Relaxed crystal structures

BaFe2Te3 (Amm2), relaxed in r2SCAN+rVV10:
{"group": "Amm2", "cell": {"a": 5.657, "b": 9.788, "c": 13.038}, "sites": [["Ba", "2a", 0, 0, 0], ["Ba", "2b", 0.5, 0, 0.3732], ["Fe", "8f", 0.2286, 0.1361, 0.6856], ["Te", "2a", 0, 0, 0.5415], ["Te", "2b", 0.5, 0, 0.8113], ["Te", "4d", 0, 0.212, 0.3145], ["Te", "4e", 0.5, 0.213, 0.0675]]}

LiFeTe2 (I-42d), relaxed in r2SCAN+rVV10:
{"group": "I-42d", "cell": {"a": 6.314, "c": 11.556}, "sites": [["Li", "4a", 0, 0, 0], ["Fe", "4b", 0, 0, 0.5], ["Te", "8d", 0.2777, 0.25, 0.125]]}

CsFe2Te3 (Cmcm), relaxed in r2SCAN+rVV10:
{"group": "Cmcm", "cell": {"a": 10.259, "b": 12.614, "c": 6.068}, "sites": [["Cs", "4c", 0.5, 0.157, 0.25], ["Fe", "8e", 0.3675, 0.5, 0], ["Te", "4c", 0.5, 0.6301, 0.25], ["Te", "8g", 0.2292, 0.3831, 0.25]]}
